Relaxed structures from a DFT study of interstitial B at the Σ3 (112)[1-10] symmetric tilt grain boundary in fluorite CoSi2

They can include metastable forms and reference structures, such as a clean host or a free molecule. Learned potentials proposed many of the starting structures, and made any amorphous part.

A periodic cell (BCo66Si132), relaxed in r2SCAN with the first 27 atoms held:
199
Lattice="11.276 0 0 0 9.2068 0 0 0 24.1439" pbc="T T T"
Si 0.94 2.665 0.966
Si 4.698 2.665 0.966
Si 8.457 2.665 0.966
Co 0.94 4.941 1.145
Co 4.698 4.941 1.145
Co 8.457 4.941 1.145
Si 0.94 7.253 1.174
Si 4.698 7.253 1.174
Si 8.457 7.253 1.174
Si 0.94 2.049 22.768
Si 4.698 2.049 22.768
Si 8.457 2.049 22.768
Si 0.94 6.707 22.861
Si 4.698 6.707 22.861
Si 8.457 6.707 22.861
Co 0.94 4.336 22.952
Co 4.698 4.336 22.952
Co 8.457 4.336 22.952
Si 2.819 5.311 23.992
Si 6.578 5.311 23.992
Si 10.336 5.311 23.992
Co 2.819 7.699 24.004
Co 6.578 7.699 24.004
Co 10.336 7.699 24.004
Si 2.819 0.884 24.141
Si 6.578 0.884 24.141
Si 10.336 0.884 24.141
Co 2.814 1.854 1.999
Co 6.575 1.851 2
Co 10.335 1.854 2
Si 2.81 8.726 2.092
Si 6.569 8.723 2.092
Si 10.33 8.726 2.093
Si 2.817 4.18 2.208
Si 6.576 4.175 2.202
Si 10.336 4.179 2.206
Si 0.933 1.139 3.199
Si 4.687 1.135 3.186
Si 8.453 1.135 3.186
Co 4.684 8.057 3.245
Co 8.448 8.057 3.244
Si 0.929 5.725 3.265
Si 4.686 5.722 3.264
Si 8.447 5.722 3.265
Co 0.93 8.06 3.251
Si 2.798 2.635 4.249
Si 6.562 2.627 4.249
Si 10.328 2.634 4.252
Co 6.565 4.941 4.335
Co 2.805 4.952 4.343
Co 10.326 4.95 4.341
Si 6.564 7.254 4.337
Si 2.805 7.263 4.354
Si 10.324 7.261 4.35
Co 4.667 1.887 5.344
Co 8.451 1.885 5.346
Co 0.925 1.897 5.364
Si 0.926 4.196 5.425
Si 4.683 4.191 5.408
Si 8.445 4.191 5.407
Si 0.918 8.799 5.422
Si 4.672 8.789 5.414
Si 8.439 8.787 5.415
Si 6.555 1.111 6.401
Si 2.792 1.132 6.47
Si 10.326 1.132 6.464
Si 2.792 5.733 6.503
Si 6.557 5.723 6.491
Si 10.315 5.73 6.503
Co 2.793 8.037 6.53
Co 6.552 8.015 6.505
Co 10.313 8.032 6.526
Si 4.636 2.673 7.511
Si 8.446 2.676 7.508
Si 0.914 2.662 7.554
Co 0.916 4.978 7.601
Co 4.678 4.977 7.581
Co 8.434 4.977 7.586
Si 0.914 7.281 7.611
Si 4.668 7.272 7.61
Si 8.431 7.271 7.61
Co 6.53 1.9 8.537
Si 6.55 4.185 8.639
Si 6.53 8.793 8.627
Co 2.775 1.899 8.663
Co 10.326 1.9 8.651
Si 2.801 4.197 8.658
Si 10.308 4.195 8.662
Si 2.768 8.801 8.677
Si 10.315 8.802 8.665
Si 8.404 1.121 9.524
Si 4.672 1.124 9.605
Si 0.917 5.695 9.731
Si 4.694 5.683 9.732
Si 8.394 5.662 9.736
Si 0.915 1.142 9.801
Co 4.672 8.072 9.848
Co 8.391 8.073 9.85
Co 0.899 8.041 9.863
Si 6.512 2.525 10.702
Si 2.786 7.198 10.724
Si 6.53 7.153 10.702
Si 10.27 7.153 10.675
Si 2.807 2.541 10.843
Si 10.226 2.553 10.817
Co 2.871 4.913 10.85
Co 6.551 4.863 10.873
Co 10.23 4.898 10.88
Si 0.94 4.212 11.709
Co 8.257 1.367 11.765
Co 4.731 1.433 11.907
Si 8.396 3.796 11.947
Si 4.708 3.85 11.947
Si 8.43 8.236 12.087
Si 4.668 8.289 12.089
Si 0.628 8.43 12.077
Co 0.872 2.027 12.165
Si 10.23 0.833 12.643
Si 10.345 6.436 13.041
Si 2.829 6.46 13.04
Si 6.562 6.502 13.033
Si 6.568 1.952 13.235
Co 2.729 4.143 13.167
Co 10.511 4.116 13.181
Co 6.574 4.256 13.25
Si 2.935 1.881 13.267
B 11.016 2.332 13.794
Co 4.693 7.301 14.083
Co 8.458 7.268 14.08
Co 0.961 7.351 14.06
Si 1.092 0.443 14.232
Si 4.747 0.421 14.187
Si 8.366 0.379 14.209
Si 8.525 4.947 14.245
Si 4.649 4.984 14.262
Si 0.976 5.059 14.315
Co 10.369 1.122 15.116
Co 6.593 1.131 15.327
Si 2.834 3.454 15.345
Si 2.845 8.03 15.284
Si 6.575 8.018 15.272
Si 10.34 8.017 15.259
Co 2.9 1.116 15.361
Si 6.586 3.465 15.351
Si 10.357 3.49 15.378
Si 4.71 6.545 16.339
Si 8.46 6.532 16.332
Si 0.956 6.57 16.335
Si 0.99 1.934 16.422
Si 4.736 1.94 16.449
Si 8.492 1.917 16.385
Co 4.7 4.245 16.411
Co 8.488 4.221 16.4
Co 0.955 4.251 16.435
Si 10.353 0.411 17.406
Co 2.832 7.3 17.442
Co 6.591 7.298 17.434
Co 10.343 7.311 17.417
Si 2.848 0.394 17.517
Si 6.592 0.397 17.495
Si 2.835 5 17.508
Si 6.597 4.992 17.485
Si 10.349 5.015 17.513
Si 0.945 8.077 18.514
Si 4.714 8.074 18.525
Si 8.471 8.076 18.512
Co 0.935 1.171 18.565
Co 4.721 1.172 18.609
Co 8.49 1.173 18.557
Si 0.951 3.48 18.595
Si 4.708 3.475 18.583
Si 8.469 3.479 18.576
Si 2.829 6.533 19.615
Si 6.587 6.533 19.607
Si 10.343 6.544 19.602
Si 2.823 1.936 19.676
Si 6.605 1.937 19.674
Si 10.344 1.943 19.676
Co 2.829 4.228 19.683
Co 6.589 4.228 19.67
Co 10.343 4.235 19.679
Si 0.942 0.422 20.72
Si 4.706 0.416 20.74
Si 8.468 0.422 20.715
Si 0.946 5.025 20.739
Si 4.709 5.02 20.738
Si 8.461 5.024 20.736
Co 0.946 7.32 20.686
Co 4.708 7.313 20.692
Co 8.464 7.318 20.685
Si 2.826 8.094 21.716
Si 6.586 8.094 21.716
Si 10.341 8.097 21.715
Si 2.821 3.564 21.842
Si 6.58 3.564 21.835
Si 10.339 3.565 21.838
Co 2.818 1.167 21.908
Co 6.585 1.168 21.909
Co 10.338 1.17 21.909

A periodic cell (BCo66Si132), relaxed in r2SCAN with the first 27 atoms held:
199
Lattice="11.276 0 0 0 9.2068 0 0 0 24.1439" pbc="T T T"
Si 0.94 2.665 0.966
Si 4.698 2.665 0.966
Si 8.457 2.665 0.966
Co 0.94 4.941 1.145
Co 4.698 4.941 1.145
Co 8.457 4.941 1.145
Si 0.94 7.253 1.174
Si 4.698 7.253 1.174
Si 8.457 7.253 1.174
Si 0.94 2.049 22.768
Si 4.698 2.049 22.768
Si 8.457 2.049 22.768
Si 0.94 6.707 22.861
Si 4.698 6.707 22.861
Si 8.457 6.707 22.861
Co 0.94 4.336 22.952
Co 4.698 4.336 22.952
Co 8.457 4.336 22.952
Si 2.819 5.311 23.992
Si 6.578 5.311 23.992
Si 10.336 5.311 23.992
Co 2.819 7.699 24.004
Co 6.578 7.699 24.004
Co 10.336 7.699 24.004
Si 2.819 0.884 24.141
Si 6.578 0.884 24.141
Si 10.336 0.884 24.141
Co 2.821 1.847 2.003
Co 6.577 1.85 2.002
Co 10.334 1.847 2.003
Si 2.82 8.719 2.095
Si 6.577 8.722 2.095
Si 10.334 8.718 2.095
Si 2.82 4.17 2.21
Si 6.577 4.173 2.213
Si 10.336 4.171 2.21
Si 0.938 1.124 3.189
Si 4.7 1.126 3.202
Si 8.453 1.126 3.201
Co 0.938 8.045 3.246
Co 4.698 8.046 3.249
Co 8.454 8.046 3.249
Si 0.939 5.706 3.271
Si 4.699 5.708 3.269
Si 8.454 5.708 3.269
Si 2.825 2.611 4.261
Si 6.577 2.614 4.259
Si 10.331 2.611 4.26
Si 2.817 7.237 4.342
Si 6.576 7.239 4.35
Si 10.334 7.237 4.342
Co 2.821 4.926 4.35
Co 6.576 4.931 4.353
Co 10.332 4.926 4.35
Co 0.94 1.861 5.352
Co 4.707 1.867 5.372
Co 8.448 1.867 5.371
Si 0.939 4.161 5.415
Si 4.699 4.165 5.434
Si 8.453 4.165 5.433
Si 0.939 8.764 5.419
Si 4.699 8.77 5.423
Si 8.456 8.769 5.423
Si 2.821 1.092 6.451
Si 6.577 1.099 6.492
Si 10.333 1.092 6.45
Si 2.827 5.691 6.516
Si 6.575 5.695 6.52
Si 10.324 5.69 6.517
Co 2.818 7.994 6.511
Co 6.577 8.004 6.518
Co 10.336 7.992 6.51
Si 0.936 2.626 7.531
Si 4.709 2.612 7.565
Si 8.439 2.611 7.565
Co 0.938 4.932 7.59
Co 4.702 4.92 7.621
Co 8.449 4.919 7.621
Si 0.938 7.233 7.603
Si 4.7 7.22 7.587
Si 8.452 7.219 7.587
Co 2.821 1.845 8.628
Co 10.328 1.843 8.627
Co 6.574 1.842 8.702
Si 2.812 4.145 8.672
Si 6.575 4.143 8.692
Si 10.339 4.144 8.671
Si 2.825 8.748 8.652
Si 6.574 8.742 8.678
Si 10.323 8.748 8.651
Si 0.936 1.082 9.634
Si 4.683 1.054 9.739
Si 8.465 1.054 9.738
Si 0.936 5.647 9.732
Si 4.682 5.611 9.783
Si 8.465 5.611 9.783
Co 0.935 8.026 9.834
Co 4.688 7.952 9.798
Co 8.458 7.951 9.798
Si 2.813 7.138 10.701
Si 6.573 7.146 10.747
Si 10.333 7.137 10.7
Si 2.788 2.494 10.784
Si 10.36 2.493 10.783
Si 6.573 2.5 10.868
Co 6.573 4.846 10.946
Co 2.756 4.854 10.881
Co 10.39 4.853 10.881
Si 4.644 3.968 11.84
Si 8.502 3.968 11.841
Co 0.935 1.433 11.929
Co 4.629 1.658 12.016
Co 8.515 1.658 12.016
Si 0.936 3.826 11.995
Si 4.712 8.536 11.967
Si 8.435 8.535 11.967
Si 0.935 8.288 12.071
Si 6.572 0.974 12.846
B 6.572 7.941 12.796
Si 6.573 5.907 12.978
Si 2.831 6.537 13.036
Si 10.314 6.537 13.036
Co 6.574 3.58 13.162
Si 2.715 1.968 13.273
Si 10.43 1.967 13.272
Co 2.846 4.268 13.251
Co 10.302 4.267 13.25
Co 4.837 7.328 13.957
Co 8.308 7.328 13.955
Co 0.935 7.328 14.082
Si 0.936 0.445 14.174
Si 4.576 0.471 14.236
Si 8.571 0.471 14.235
Si 0.936 5.02 14.287
Si 4.711 4.969 14.281
Si 8.437 4.969 14.28
Co 6.573 1.251 15.109
Si 2.841 8.036 15.224
Si 10.306 8.037 15.225
Co 2.78 1.138 15.347
Co 10.366 1.138 15.347
Si 6.574 8.158 15.268
Si 2.803 3.486 15.371
Si 6.574 3.505 15.432
Si 10.345 3.485 15.37
Si 0.938 6.577 16.337
Si 4.714 6.596 16.292
Si 8.435 6.597 16.291
Si 4.689 1.974 16.4
Si 8.457 1.974 16.399
Co 0.936 4.27 16.433
Co 4.701 4.296 16.42
Co 8.446 4.296 16.42
Si 0.935 1.962 16.455
Si 6.575 0.478 17.404
Co 2.837 7.335 17.396
Co 10.313 7.334 17.396
Co 6.575 7.381 17.393
Si 2.809 0.43 17.514
Si 10.345 0.429 17.513
Si 2.816 5.03 17.502
Si 10.332 5.03 17.501
Si 6.574 5.067 17.511
Si 0.937 8.09 18.504
Si 4.7 8.111 18.513
Si 8.45 8.11 18.513
Co 0.938 1.191 18.62
Co 4.713 1.207 18.559
Co 8.438 1.206 18.558
Si 0.939 3.493 18.597
Si 4.698 3.513 18.578
Si 8.456 3.513 18.578
Si 2.822 6.563 19.59
Si 6.578 6.576 19.586
Si 10.333 6.562 19.59
Si 2.829 1.962 19.681
Si 6.575 1.97 19.68
Si 10.322 1.961 19.68
Co 2.819 4.255 19.678
Co 6.577 4.265 19.674
Co 10.334 4.254 19.678
Si 0.94 0.426 20.741
Si 4.703 0.438 20.711
Si 8.453 0.439 20.71
Si 0.938 5.036 20.742
Si 4.697 5.042 20.741
Si 8.456 5.042 20.741
Co 0.94 7.325 20.677
Co 4.7 7.334 20.681
Co 8.457 7.334 20.681
Si 2.819 8.101 21.714
Si 6.579 8.104 21.713
Si 10.338 8.101 21.714
Si 2.82 3.573 21.836
Si 6.578 3.576 21.832
Si 10.336 3.573 21.836
Co 2.823 1.174 21.908
Co 6.578 1.175 21.909
Co 10.333 1.174 21.908

A periodic cell (BCo66Si132), relaxed in r2SCAN with the first 27 atoms held:
199
Lattice="11.276 0 0 0 9.2068 0 0 0 24.1439" pbc="T T T"
Si 0.94 2.665 0.966
Si 4.698 2.665 0.966
Si 8.457 2.665 0.966
Co 0.94 4.941 1.145
Co 4.698 4.941 1.145
Co 8.457 4.941 1.145
Si 0.94 7.253 1.174
Si 4.698 7.253 1.174
Si 8.457 7.253 1.174
Si 0.94 2.049 22.768
Si 4.698 2.049 22.768
Si 8.457 2.049 22.768
Si 0.94 6.707 22.861
Si 4.698 6.707 22.861
Si 8.457 6.707 22.861
Co 0.94 4.336 22.952
Co 4.698 4.336 22.952
Co 8.457 4.336 22.952
Si 2.819 5.311 23.992
Si 6.578 5.311 23.992
Si 10.336 5.311 23.992
Co 2.819 7.699 24.004
Co 6.578 7.699 24.004
Co 10.336 7.699 24.004
Si 2.819 0.884 24.141
Si 6.578 0.884 24.141
Si 10.336 0.884 24.141
Co 2.819 1.85 2.002
Co 6.575 1.847 2.003
Co 10.339 1.847 2.003
Si 2.818 8.722 2.095
Si 6.575 8.719 2.095
Si 10.337 8.719 2.094
Si 2.819 4.173 2.213
Si 6.577 4.171 2.21
Si 10.337 4.171 2.21
Si 0.942 1.126 3.201
Si 4.694 1.126 3.201
Si 8.456 1.125 3.188
Co 0.94 8.047 3.249
Co 4.695 8.046 3.249
Co 8.456 8.046 3.246
Si 0.941 5.708 3.269
Si 4.695 5.708 3.269
Si 8.456 5.707 3.271
Si 2.818 2.615 4.259
Si 6.572 2.611 4.26
Si 10.342 2.612 4.261
Co 6.573 4.927 4.35
Co 10.338 4.927 4.35
Si 2.817 7.24 4.35
Si 6.575 7.238 4.342
Si 10.334 7.238 4.343
Co 2.817 4.931 4.353
Co 0.948 1.868 5.372
Co 4.689 1.868 5.371
Co 8.457 1.862 5.351
Si 0.941 4.167 5.433
Si 4.694 4.166 5.433
Si 8.456 4.162 5.414
Si 0.94 8.771 5.423
Si 4.697 8.77 5.423
Si 8.456 8.765 5.419
Si 6.574 1.093 6.449
Si 10.338 1.093 6.45
Si 2.818 1.1 6.491
Si 2.817 5.696 6.519
Si 6.565 5.692 6.516
Si 10.344 5.692 6.516
Co 2.818 8.005 6.518
Co 6.577 7.994 6.511
Co 10.334 7.995 6.512
Si 8.453 2.629 7.529
Si 0.95 2.614 7.565
Si 4.68 2.613 7.564
Co 0.943 4.922 7.621
Co 4.691 4.92 7.62
Co 8.455 4.935 7.59
Si 0.941 7.221 7.587
Si 4.693 7.22 7.587
Si 8.455 7.236 7.605
Co 6.568 1.845 8.625
Co 10.338 1.847 8.626
Co 2.815 1.844 8.702
Si 2.816 4.145 8.69
Si 6.58 4.146 8.67
Si 10.328 4.146 8.671
Si 2.815 8.743 8.678
Si 6.564 8.749 8.652
Si 10.342 8.75 8.653
Si 8.453 1.085 9.627
Si 0.923 1.056 9.738
Si 4.707 1.056 9.738
Si 8.452 5.651 9.731
Si 0.922 5.613 9.782
Si 4.707 5.612 9.781
Co 0.929 7.953 9.799
Co 4.7 7.953 9.799
Co 8.452 8.033 9.839
Si 2.814 7.147 10.746
Si 6.574 7.137 10.702
Si 10.331 7.138 10.703
Si 6.601 2.494 10.782
Si 10.305 2.496 10.783
Si 2.813 2.501 10.868
Co 2.814 4.846 10.944
Co 6.633 4.853 10.879
Co 10.271 4.854 10.88
Si 0.886 3.971 11.836
Si 4.742 3.971 11.836
Co 8.453 1.424 11.923
Co 0.869 1.66 12.016
Co 4.758 1.661 12.016
Si 8.453 3.82 11.995
Si 0.954 8.537 11.967
Si 4.676 8.537 11.967
Si 8.452 8.28 12.075
Si 2.813 0.978 12.845
B 2.813 7.941 12.797
Si 2.814 5.907 12.978
Si 6.554 6.53 13.036
Si 10.349 6.531 13.037
Co 2.814 3.583 13.163
Co 6.54 4.26 13.248
Co 10.365 4.262 13.249
Si 6.675 1.962 13.271
Si 10.228 1.964 13.271
Co 1.078 7.328 13.956
Co 4.55 7.328 13.955
Co 8.452 7.322 14.083
Si 8.453 0.439 14.175
Si 0.817 0.47 14.236
Si 4.812 0.469 14.235
Si 0.952 4.968 14.28
Si 4.678 4.968 14.279
Si 8.452 5.015 14.286
Co 2.814 1.251 15.109
Si 6.547 8.034 15.224
Si 10.358 8.033 15.224
Co 6.608 1.135 15.347
Co 10.297 1.135 15.347
Si 2.815 8.157 15.268
Si 2.814 3.504 15.432
Si 6.586 3.482 15.37
Si 10.32 3.483 15.37
Si 0.955 6.595 16.292
Si 4.676 6.595 16.291
Si 8.455 6.574 16.337
Si 0.93 1.972 16.399
Si 4.698 1.972 16.399
Co 0.942 4.295 16.42
Co 4.688 4.295 16.419
Co 8.453 4.267 16.432
Si 8.452 1.959 16.455
Si 2.817 0.477 17.404
Co 6.555 7.333 17.396
Co 10.354 7.334 17.396
Co 2.817 7.38 17.392
Si 6.586 0.428 17.513
Si 10.326 0.428 17.514
Si 6.573 5.028 17.501
Si 10.333 5.028 17.501
Si 2.815 5.066 17.51
Si 0.941 8.11 18.512
Si 4.691 8.109 18.513
Si 8.454 8.088 18.503
Co 0.954 1.206 18.559
Co 4.68 1.206 18.558
Co 8.455 1.19 18.62
Si 0.939 3.513 18.577
Si 4.697 3.512 18.577
Si 8.456 3.492 18.597
Si 2.819 6.575 19.585
Si 6.575 6.561 19.589
Si 10.339 6.562 19.59
Si 2.817 1.969 19.68
Si 6.563 1.96 19.68
Si 10.346 1.961 19.681
Co 2.818 4.264 19.674
Co 6.575 4.253 19.678
Co 10.336 4.254 19.678
Si 0.944 0.438 20.711
Si 4.695 0.438 20.71
Si 8.457 0.425 20.741
Si 0.938 5.042 20.741
Si 4.697 5.042 20.741
Si 8.455 5.035 20.742
Co 0.941 7.333 20.681
Co 4.699 7.334 20.681
Co 8.458 7.324 20.677
Si 2.82 8.103 21.712
Si 6.58 8.1 21.714
Si 10.336 8.1 21.714
Si 2.82 3.576 21.832
Si 6.577 3.573 21.836
Si 10.337 3.573 21.836
Co 2.82 1.174 21.909
Co 6.574 1.174 21.908
Co 10.341 1.174 21.909

A slab (BCo66Si132), relaxed in r2SCAN with the first 27 atoms held:
199
Lattice="11.276 0 0 0 9.2068 0 0 0 36.63" pbc="T T F"
Si 0.942 2.056 15.955
Si 4.701 2.056 15.955
Si 8.459 2.056 15.955
Co 0.942 4.343 16.138
Co 4.701 4.343 16.138
Co 8.459 4.343 16.138
Si 0.942 6.712 16.061
Si 4.701 6.712 16.061
Si 8.459 6.712 16.061
Si 2.821 5.323 17.182
Si 6.58 5.323 17.182
Si 10.339 5.323 17.182
Co 2.821 7.716 17.198
Co 6.58 7.716 17.198
Co 10.339 7.716 17.198
Si 2.821 0.9 17.333
Si 6.58 0.9 17.333
Si 10.339 0.9 17.333
Si 0.942 2.677 18.299
Si 4.701 2.677 18.299
Si 8.459 2.677 18.299
Co 0.942 4.953 18.475
Co 4.701 4.953 18.475
Co 8.459 4.953 18.475
Si 0.942 7.269 18.515
Si 4.701 7.269 18.515
Si 8.459 7.269 18.515
Co 2.833 4.137 6.496
Co 6.591 4.137 6.497
Co 10.35 4.137 6.496
Si 2.83 6.373 6.549
Si 6.588 6.372 6.549
Si 10.347 6.372 6.549
Si 0.952 4.945 7.435
Si 4.711 4.945 7.436
Si 8.47 4.945 7.436
Co 0.95 7.258 7.412
Co 4.709 7.258 7.412
Co 8.468 7.258 7.412
Si 0.947 0.344 7.507
Si 4.706 0.344 7.507
Si 8.464 0.344 7.507
Co 2.827 1.192 8.455
Co 6.586 1.192 8.455
Co 10.345 1.192 8.455
Si 2.83 8.091 8.473
Si 6.588 8.091 8.473
Si 10.347 8.091 8.473
Si 2.825 3.442 8.588
Si 6.583 3.442 8.588
Si 10.342 3.442 8.587
Si 0.948 1.933 9.59
Si 4.707 1.933 9.59
Si 8.466 1.933 9.59
Co 0.947 4.24 9.636
Co 4.706 4.24 9.637
Co 8.464 4.24 9.636
Si 0.946 6.532 9.575
Si 4.705 6.532 9.575
Si 8.464 6.533 9.575
Si 2.825 0.43 10.635
Si 6.584 0.43 10.635
Si 10.343 0.43 10.634
Co 2.826 7.324 10.638
Co 6.585 7.324 10.638
Co 10.344 7.324 10.638
Si 2.827 5.021 10.681
Si 6.586 5.021 10.681
Si 10.344 5.021 10.681
Si 0.947 8.097 11.715
Si 4.706 8.097 11.715
Si 8.464 8.097 11.716
Co 0.946 1.177 11.766
Co 4.705 1.177 11.766
Co 8.463 1.177 11.765
Si 0.943 3.472 11.793
Si 4.701 3.472 11.793
Si 8.46 3.472 11.793
Si 2.821 6.55 12.812
Si 6.58 6.55 12.812
Si 10.339 6.55 12.812
Si 2.825 1.942 12.858
Si 6.583 1.942 12.858
Si 10.342 1.942 12.858
Co 2.822 4.243 12.864
Co 6.581 4.243 12.864
Co 10.34 4.243 12.864
Si 0.942 0.432 13.915
Si 4.701 0.432 13.914
Si 8.46 0.432 13.914
Si 0.944 5.034 13.926
Si 4.702 5.034 13.926
Si 8.461 5.034 13.926
Co 0.943 7.327 13.886
Co 4.701 7.327 13.886
Co 8.46 7.327 13.887
Si 2.823 8.107 14.909
Si 6.581 8.107 14.909
Si 10.34 8.106 14.909
Si 2.821 3.574 15.026
Si 6.58 3.574 15.026
Si 10.338 3.574 15.026
Co 2.822 1.181 15.097
Co 6.581 1.18 15.097
Co 10.339 1.18 15.097
Co 2.821 1.868 19.337
Co 6.58 1.869 19.338
Co 10.339 1.87 19.338
Si 2.821 8.74 19.428
Si 6.58 8.741 19.428
Si 10.339 8.741 19.429
Si 2.821 4.191 19.544
Si 6.58 4.192 19.544
Si 10.338 4.193 19.544
Si 0.942 1.148 20.533
Si 4.7 1.148 20.533
Si 8.459 1.147 20.529
Si 0.943 5.732 20.595
Si 4.699 5.732 20.594
Si 8.458 5.731 20.595
Co 0.941 8.07 20.586
Co 4.701 8.07 20.585
Co 8.459 8.069 20.584
Si 2.822 2.643 21.589
Si 6.579 2.644 21.595
Si 10.341 2.644 21.595
Co 2.82 4.958 21.681
Co 6.577 4.962 21.679
Co 10.339 4.962 21.68
Si 2.82 7.264 21.672
Si 6.58 7.266 21.675
Si 10.336 7.267 21.677
Co 0.946 1.904 22.695
Co 4.696 1.903 22.696
Co 8.46 1.9 22.689
Si 8.457 4.195 22.745
Si 8.461 8.811 22.75
Si 0.939 4.195 22.751
Si 4.699 4.195 22.752
Si 0.939 8.81 22.756
Si 4.704 8.809 22.755
Si 2.819 1.135 23.807
Si 6.577 1.14 23.8
Si 10.34 1.14 23.801
Si 2.824 5.735 23.843
Si 6.58 5.733 23.846
Si 10.342 5.733 23.847
Co 2.821 8.038 23.827
Co 6.588 8.042 23.834
Co 10.33 8.042 23.837
Si 0.939 2.651 24.895
Si 4.708 2.651 24.895
Si 8.462 2.657 24.873
Co 8.461 4.946 24.913
Co 0.951 4.953 24.924
Co 4.695 4.952 24.925
Si 0.939 7.256 24.898
Si 4.702 7.255 24.896
Si 8.458 7.25 24.915
Co 2.823 1.877 26
Co 6.592 1.893 25.982
Co 10.331 1.893 25.983
Si 2.822 4.19 26.013
Si 6.58 4.202 26.011
Si 10.34 4.202 26.01
Si 2.823 8.784 25.992
Si 6.599 8.798 26
Si 10.323 8.799 26.003
Si 0.933 1.131 27.067
Si 4.711 1.129 27.066
Si 8.46 1.137 27.069
Si 0.944 5.726 27.081
Si 4.706 5.725 27.081
Si 8.463 5.712 27.063
Co 0.911 8.027 27.059
Co 4.732 8.025 27.055
Co 8.458 8.012 27.113
Si 2.826 2.668 28.144
Si 6.599 2.673 28.142
Si 10.328 2.674 28.142
Si 2.823 7.244 28.109
Co 2.825 4.96 28.18
Co 6.595 4.981 28.184
Co 10.332 4.982 28.183
Si 6.55 7.221 28.186
Si 10.365 7.222 28.189
Si 0.931 4.124 29.122
Si 4.719 4.122 29.122
Si 8.467 8.841 29.147
Co 0.932 1.868 29.249
Co 4.721 1.865 29.247
Si 8.463 4.118 29.161
Si 1.005 8.783 29.205
Si 4.651 8.777 29.206
Co 8.465 1.839 29.282
B 2.827 8.284 29.879
Si 2.826 1.104 30.159
Si 6.559 1.126 30.153
Si 10.371 1.127 30.154
